Relaxed structures: P-4m2 InGaP2(100) [zincblende (110)] on I4/mmm Na2HgO2(001)

3 cells of InGaP2(100) on 6 of Na2HgO2(001), with [011] along [010]; the film is strained by +2.5% and −3.9% in the plane and +0.9% along its normal. The learned potential PET-MAD placed the film on the substrate, for up to three pairs of terminations. DFT then relaxed up to 6 Å on each side of the interface, with the rest of the substrate held and the rest of the film rigid, and the same atoms of each slab alone.

The interface (18 Ga, 18 Hg, 18 In, 36 Na, 36 O and 36 P atoms), relaxed in r2SCAN+rVV10:
162
Lattice="6.698 0 0 0 10.047 0 0 0 56" pbc="T T F"
Na 1.682 1.675 6.621
Na 5.031 1.675 6.621
Na 1.682 5.024 6.621
Na 5.031 5.024 6.621
Na 1.682 8.373 6.621
Na 5.031 8.373 6.621
O 0.01 -0.001 6.941
O 3.359 -0.001 6.941
O 0.01 3.348 6.941
O 3.359 3.348 6.941
O 0.01 6.697 6.941
O 3.359 6.697 6.941
Hg 0.006 0.003 8.934
Hg 3.355 0.003 8.934
Hg 0.006 3.352 8.934
Hg 3.355 3.352 8.934
Hg 0.006 6.701 8.934
Hg 3.355 6.701 8.934
O 3.346 -0.001 10.916
O 6.696 -0.001 10.916
O 3.346 3.348 10.916
O 6.696 3.348 10.916
O 3.346 6.697 10.916
O 6.696 6.697 10.916
Na 1.675 1.675 11.277
Na 5.024 1.675 11.277
Na 1.675 5.024 11.277
Na 5.024 5.024 11.277
Na 1.675 8.373 11.277
Na 5.024 8.373 11.277
Na 0 0 13.203
Na 3.349 0 13.203
Na 0 3.349 13.203
Na 3.349 3.349 13.203
Na 0 6.698 13.203
Na 3.349 6.698 13.203
O 1.675 1.675 13.573
O 5.024 1.675 13.573
O 1.675 5.024 13.573
O 5.024 5.024 13.573
O 1.675 8.373 13.573
O 5.024 8.373 13.573
Hg 1.675 1.675 15.568
Hg 5.024 1.675 15.568
Hg 1.675 5.024 15.568
Hg 5.024 5.024 15.568
Hg 1.675 8.373 15.568
Hg 5.024 8.373 15.568
O 1.675 1.675 17.563
O 5.024 1.675 17.563
O 1.675 5.024 17.563
O 5.024 5.024 17.563
O 1.675 8.373 17.563
O 5.024 8.373 17.563
Na 0 0 17.933
Na 3.349 0 17.933
Na 0 3.349 17.933
Na 3.349 3.349 17.933
Na 0 6.698 17.933
Na 3.349 6.698 17.933
Na 1.664 5.027 19.906
Na 5.023 5.026 19.899
Na 1.675 8.37 19.903
Na 5.022 8.374 19.897
Na 1.671 1.675 19.969
Na 5.024 1.669 19.969
O 3.35 0.016 20.108
O 6.691 3.339 20.09
O 3.346 6.69 20.16
O 6.697 6.707 20.206
O 0.003 0.011 20.708
O 3.348 3.348 20.802
Hg 3.361 0.029 22.079
Hg 6.657 3.309 22.059
Hg 3.359 6.627 22.134
Hg 6.653 6.722 22.184
Hg 0.083 10.01 22.699
Hg 3.282 3.356 22.795
O 3.385 0.05 24.037
O 6.633 3.249 24.015
O 3.357 6.535 24.096
O 6.622 6.737 24.155
Na 1.462 5.097 24.519
Na 4.939 8.312 24.497
Na 1.691 1.589 24.675
O 0.113 9.944 24.75
Na 4.973 1.661 24.833
Na 5.084 4.973 24.764
Na 1.795 8.176 24.811
O 3.247 3.327 24.869
In 0.003 0.246 27.027
P 0.072 2.786 26.952
In 2.484 3.595 26.999
P 2.249 6.115 27.03
P 4.342 9.479 27.014
In 4.453 7.065 27.551
P 1.35 9.214 28.943
P 3.686 2.516 28.963
Ga 5.904 3.355 29.042
Ga 3.525 0.115 29.083
P 5.925 5.801 29.077
Ga 1.361 6.794 29.082
In 0.245 0.12 31.022
In 2.518 3.482 31.007
P 0.15 2.661 31.092
P 2.357 6.024 31.087
In 4.718 6.839 31.076
P 4.561 9.381 31.072
Ga 3.569 0.102 33.066
P 3.643 2.511 33.069
Ga 5.802 3.451 33.066
P 5.876 5.86 33.069
Ga 1.336 6.8 33.066
P 1.41 9.209 33.069
In 0.247 0.14 35.08
P 0.117 2.682 35.077
In 2.479 3.489 35.08
P 2.349 6.03 35.077
In 4.712 6.838 35.08
P 4.582 9.38 35.077
Ga 3.569 0.102 37.088
P 3.643 2.511 37.091
Ga 5.802 3.451 37.088
P 5.876 5.86 37.091
Ga 1.336 6.8 37.088
P 1.41 9.209 37.091
In 0.247 0.14 39.102
P 0.117 2.682 39.099
In 2.479 3.489 39.102
P 2.349 6.03 39.099
In 4.712 6.838 39.102
P 4.582 9.38 39.099
Ga 3.569 0.102 41.11
P 3.643 2.511 41.113
Ga 5.802 3.451 41.11
P 5.876 5.86 41.113
Ga 1.336 6.8 41.11
P 1.41 9.209 41.113
In 0.247 0.14 43.124
P 0.117 2.682 43.121
In 2.479 3.489 43.124
P 2.349 6.03 43.121
In 4.712 6.838 43.124
P 4.582 9.38 43.121
Ga 3.557 0.121 45.095
Ga 5.79 3.47 45.095
Ga 1.324 6.819 45.095
P 3.621 2.533 45.166
P 5.854 5.882 45.166
P 1.388 9.231 45.166
P 0.124 2.667 47.083
P 2.357 6.016 47.083
P 4.589 9.365 47.083
In 0.252 0.127 47.264
In 2.484 3.476 47.264
In 4.717 6.825 47.264
Ga 3.283 0.33 48.732
Ga 5.516 3.679 48.732
Ga 1.05 7.028 48.732
P 3.551 2.588 49.431
P 5.784 5.937 49.431
P 1.318 9.286 49.431

The strained slab of P-4m2 InGaP2(100) [zincblende (110)] alone (18 Ga, 18 In and 36 P atoms), relaxed in r2SCAN+rVV10:
72
Lattice="6.698 0 0 0 10.047 0 0 0 35.84" pbc="T T F"
P 6.624 2.797 6.642
P 2.159 6.146 6.642
P 4.392 9.496 6.642
In 6.624 0.37 7.185
In 2.158 3.719 7.186
In 4.391 7.068 7.186
Ga 3.565 0.092 8.767
P 3.623 2.511 8.804
Ga 5.797 3.441 8.768
P 5.856 5.859 8.804
Ga 1.332 6.79 8.767
P 1.391 9.208 8.804
In 0.234 0.151 10.842
P 0.093 2.693 10.822
In 2.467 3.5 10.842
P 2.325 6.042 10.822
In 4.699 6.849 10.842
P 4.558 9.391 10.821
Ga 3.561 0.104 12.836
P 3.635 2.513 12.839
Ga 5.794 3.453 12.836
P 5.868 5.862 12.839
Ga 1.329 6.802 12.836
P 1.402 9.211 12.839
P 0.109 2.684 14.847
P 2.342 6.033 14.847
P 4.574 9.382 14.847
In 0.239 0.142 14.85
In 2.472 3.491 14.85
In 4.704 6.84 14.85
Ga 3.561 0.104 16.858
P 3.635 2.513 16.861
Ga 5.794 3.453 16.858
P 5.868 5.862 16.861
Ga 1.329 6.802 16.858
P 1.402 9.211 16.861
In 0.239 0.142 18.873
P 0.109 2.684 18.87
In 2.472 3.491 18.873
P 2.342 6.033 18.87
In 4.704 6.84 18.873
P 4.574 9.382 18.87
Ga 3.561 0.104 20.881
P 3.635 2.513 20.884
Ga 5.794 3.453 20.881
P 5.868 5.862 20.884
Ga 1.329 6.802 20.881
P 1.402 9.211 20.884
In 0.239 0.142 22.895
P 0.109 2.684 22.892
In 2.472 3.491 22.895
P 2.342 6.033 22.892
In 4.704 6.84 22.895
P 4.574 9.382 22.892
Ga 3.549 0.123 24.866
P 3.613 2.535 24.936
Ga 5.782 3.472 24.866
P 5.846 5.884 24.936
Ga 1.316 6.821 24.866
P 1.381 9.233 24.936
P 0.116 2.669 26.854
P 2.349 6.018 26.854
P 4.582 9.367 26.854
In 0.244 0.129 27.035
In 2.476 3.478 27.035
In 4.709 6.827 27.035
Ga 3.275 0.332 28.503
Ga 5.508 3.681 28.503
Ga 1.042 7.03 28.503
P 3.543 2.59 29.201
P 5.776 5.939 29.201
P 1.31 9.288 29.201

The interface (18 Ga, 18 Hg, 18 In, 36 Na, 36 O and 36 P atoms), relaxed in r2SCAN+rVV10:
162
Lattice="6.698 0 0 0 10.047 0 0 0 57.6" pbc="T T F"
Na 1.682 1.675 7.176
Na 5.031 1.675 7.176
Na 1.682 5.024 7.176
Na 5.031 5.024 7.176
Na 1.682 8.373 7.176
Na 5.031 8.373 7.176
O 0.01 -0.001 7.495
O 3.359 -0.001 7.495
O 0.01 3.348 7.495
O 3.359 3.348 7.495
O 0.01 6.697 7.495
O 3.359 6.697 7.495
Hg 0.006 0.003 9.488
Hg 3.355 0.003 9.488
Hg 0.006 3.352 9.488
Hg 3.355 3.352 9.488
Hg 0.006 6.701 9.488
Hg 3.355 6.701 9.488
O 3.346 -0.001 11.47
O 6.696 -0.001 11.47
O 3.346 3.348 11.47
O 6.696 3.348 11.47
O 3.346 6.697 11.47
O 6.696 6.697 11.47
Na 1.675 1.675 11.832
Na 5.024 1.675 11.832
Na 1.675 5.024 11.832
Na 5.024 5.024 11.832
Na 1.675 8.373 11.832
Na 5.024 8.373 11.832
Na 0 0 13.757
Na 3.349 0 13.757
Na 0 3.349 13.757
Na 3.349 3.349 13.757
Na 0 6.698 13.757
Na 3.349 6.698 13.757
O 1.675 1.675 14.128
O 5.024 1.675 14.128
O 1.675 5.024 14.128
O 5.024 5.024 14.128
O 1.675 8.373 14.128
O 5.024 8.373 14.128
Hg 1.675 1.675 16.122
Hg 5.024 1.675 16.122
Hg 1.675 5.024 16.122
Hg 5.024 5.024 16.122
Hg 1.675 8.373 16.122
Hg 5.024 8.373 16.122
O 1.675 1.675 18.117
O 5.024 1.675 18.117
O 1.675 5.024 18.117
O 5.024 5.024 18.117
O 1.675 8.373 18.117
O 5.024 8.373 18.117
Na 0 0 18.488
Na 3.349 0 18.488
Na 0 3.349 18.488
Na 3.349 3.349 18.488
Na 0 6.698 18.488
Na 3.349 6.698 18.488
Na 1.676 1.672 20.429
Na 5.025 1.671 20.432
Na 1.678 5.021 20.428
Na 5.022 5.019 20.426
Na 1.673 8.371 20.43
Na 5.027 8.374 20.428
O 0.001 3.347 20.753
O 0.001 6.695 20.791
O 3.35 6.698 20.799
O 3.35 10.045 20.756
O 0.002 0 20.87
O 3.351 3.345 20.857
Hg 3.344 0.003 22.732
Hg 0 3.341 22.728
Hg 3.343 3.337 22.84
Hg 3.364 6.69 22.777
Hg 6.692 6.697 22.769
Hg 0.012 10.039 22.855
O 0 3.333 24.703
O 6.69 6.695 24.748
O 3.344 10.043 24.706
O 3.341 3.337 24.831
O 3.367 6.675 24.759
O 0.011 10.03 24.848
Na 1.672 1.658 25.105
Na 5.021 1.665 25.15
Na 1.651 5.027 25.06
Na 5.034 4.99 25.114
Na 5.021 8.369 25.056
Na 1.703 8.335 25.151
P 6.623 2.423 27.838
P 2.171 5.776 27.878
P 4.371 9.124 27.879
Ga 6.355 0.164 28.527
Ga 1.895 3.515 28.539
Ga 4.131 6.868 28.56
In 5.58 3.296 30.018
In 1.103 6.655 30.032
In 3.329 10.007 30.041
P 3.206 2.502 30.191
P 5.439 5.841 30.2
P 0.964 9.198 30.188
P 0.004 2.364 32.121
P 2.236 5.714 32.124
P 4.469 9.061 32.125
Ga 2.176 3.301 32.188
Ga 4.407 6.647 32.191
Ga 6.64 9.998 32.187
P 3.198 2.512 34.168
In 5.56 3.319 34.17
P 5.43 5.861 34.168
In 1.095 6.668 34.17
P 0.965 9.21 34.168
In 3.328 10.017 34.17
P 0.026 2.341 36.181
Ga 2.185 3.282 36.179
P 2.259 5.69 36.181
Ga 4.417 6.631 36.179
P 4.491 9.039 36.181
Ga 6.65 9.98 36.179
P 3.198 2.512 38.19
In 5.56 3.319 38.193
P 5.43 5.861 38.19
In 1.095 6.668 38.193
P 0.965 9.21 38.19
In 3.328 10.017 38.193
P 0.026 2.341 40.204
Ga 2.185 3.282 40.201
P 2.259 5.69 40.204
Ga 4.417 6.631 40.201
P 4.491 9.039 40.204
Ga 6.65 9.98 40.201
P 3.198 2.512 42.212
In 5.56 3.319 42.215
P 5.43 5.861 42.212
In 1.095 6.668 42.215
P 0.965 9.21 42.212
In 3.328 10.017 42.215
P 0.026 2.341 44.226
Ga 2.185 3.282 44.223
P 2.259 5.69 44.226
Ga 4.417 6.631 44.223
P 4.491 9.039 44.226
Ga 6.65 9.98 44.223
P 3.18 2.526 46.241
In 5.552 3.333 46.211
P 5.412 5.875 46.241
In 1.087 6.682 46.211
P 0.947 9.224 46.241
In 3.32 10.031 46.211
P 0.007 2.347 48.254
Ga 2.172 3.279 48.286
P 2.24 5.696 48.254
Ga 4.404 6.628 48.286
P 4.472 9.045 48.254
Ga 6.637 9.977 48.286
In 3.006 0.211 49.867
In 5.239 3.56 49.867
In 0.773 6.909 49.867
P 3.011 2.634 50.423
P 5.243 5.983 50.423
P 0.778 9.332 50.423

The strained slab of P-4m2 InGaP2(100) [zincblende (110)] alone (18 Ga, 18 In and 36 P atoms), relaxed in r2SCAN+rVV10:
72
Lattice="6.698 0 0 0 10.047 0 0 0 35.84" pbc="T T F"
P 6.622 2.42 6.63
P 2.157 5.769 6.629
P 4.39 9.118 6.63
Ga 6.345 0.168 7.344
Ga 1.879 3.517 7.344
Ga 4.112 6.865 7.343
In 5.567 3.31 8.794
In 1.101 6.659 8.794
In 3.334 10.007 8.794
P 3.202 2.502 8.982
P 5.435 5.851 8.982
P 0.969 9.2 8.982
P 6.696 2.37 10.896
P 2.231 5.72 10.896
P 4.463 9.069 10.896
Ga 2.169 3.306 10.97
Ga 4.402 6.655 10.97
Ga 6.635 10.004 10.97
P 3.193 2.517 12.944
In 5.556 3.324 12.947
P 5.426 5.866 12.944
In 1.09 6.673 12.947
P 0.96 9.215 12.944
In 3.323 10.022 12.947
P 0.021 2.346 14.958
Ga 2.18 3.287 14.955
P 2.254 5.696 14.958
Ga 4.413 6.636 14.955
P 4.487 9.044 14.958
Ga 6.646 9.985 14.955
P 3.193 2.517 16.966
In 5.556 3.324 16.97
P 5.426 5.866 16.966
In 1.09 6.673 16.97
P 0.96 9.215 16.966
In 3.323 10.022 16.97
P 0.021 2.346 18.98
Ga 2.18 3.287 18.978
P 2.254 5.696 18.98
Ga 4.413 6.636 18.978
P 4.487 9.044 18.98
Ga 6.646 9.985 18.978
P 3.193 2.517 20.989
In 5.556 3.324 20.992
P 5.426 5.866 20.989
In 1.09 6.673 20.992
P 0.96 9.215 20.989
In 3.323 10.022 20.992
P 0.021 2.346 23.003
Ga 2.18 3.287 23
P 2.254 5.696 23.003
Ga 4.413 6.636 23
P 4.487 9.044 23.003
Ga 6.646 9.985 23
P 3.175 2.531 25.018
In 5.548 3.338 24.987
P 5.408 5.88 25.018
In 1.082 6.687 24.987
P 0.942 9.229 25.018
In 3.315 10.036 24.987
P 0.003 2.352 27.031
P 2.235 5.701 27.031
P 4.468 9.05 27.031
Ga 2.167 3.284 27.062
Ga 4.4 6.633 27.062
Ga 6.633 9.982 27.062
In 3.001 0.216 28.643
In 5.234 3.565 28.643
In 0.769 6.914 28.643
P 3.006 2.639 29.2
P 5.239 5.988 29.2
P 0.773 9.337 29.2
